Relaxed structures: TiCoCu

In TiCoCu at 7.5 GPa, every Cu atom was replaced by Ni or Ag. Each began in the structure of TiCoCu, and the atoms and the lattice relaxed at 7.5 GPa within its symmetry.

TiCoCu (I4mm), at 7.5 GPa, spin-polarized, relaxed in PBEsol (VASP):
{"group": "I4mm", "cell": {"a": 2.993, "c": 7.919}, "sites": [["Co", "2a", 0, 0, 0.6532], ["Cu", "2a", 0, 0, 0.3236], ["Ti", "2a", 0, 0, 0.0021]]}

TiCoNi (I4mm), at 7.5 GPa, spin-polarized, relaxed in PBEsol (VASP):
{"group": "I4mm", "cell": {"a": 2.925, "c": 8.07}, "sites": [["Co", "2a", 0, 0, 0.6544], ["Ni", "2a", 0, 0, 0.3285], ["Ti", "2a", 0, 0, 0.996]]}

TiCoNi (I4mm), at 7.5 GPa, spin-polarized, relaxed in r2SCAN (VASP):
{"group": "I4mm", "cell": {"a": 2.97, "c": 8.128}, "sites": [["Co", "2a", 0, 0, 0.6578], ["Ni", "2a", 0, 0, 0.3263], ["Ti", "2a", 0, 0, 0.9948]]}

TiCoAg (I4mm), at 7.5 GPa, relaxed in PBEsol (VASP):
{"group": "I4mm", "cell": {"a": 3.008, "c": 8.937}, "sites": [["Ag", "2a", 0, 0, 0.3233], ["Co", "2a", 0, 0, 0.6383], ["Ti", "2a", 0, 0, 0.0173]]}

TiCoAg (I4mm), at 7.5 GPa, relaxed in r2SCAN (VASP):
{"group": "I4mm", "cell": {"a": 3.025, "c": 9.048}, "sites": [["Ag", "2a", 0, 0, 0.3232], ["Co", "2a", 0, 0, 0.6382], ["Ti", "2a", 0, 0, 0.0175]]}
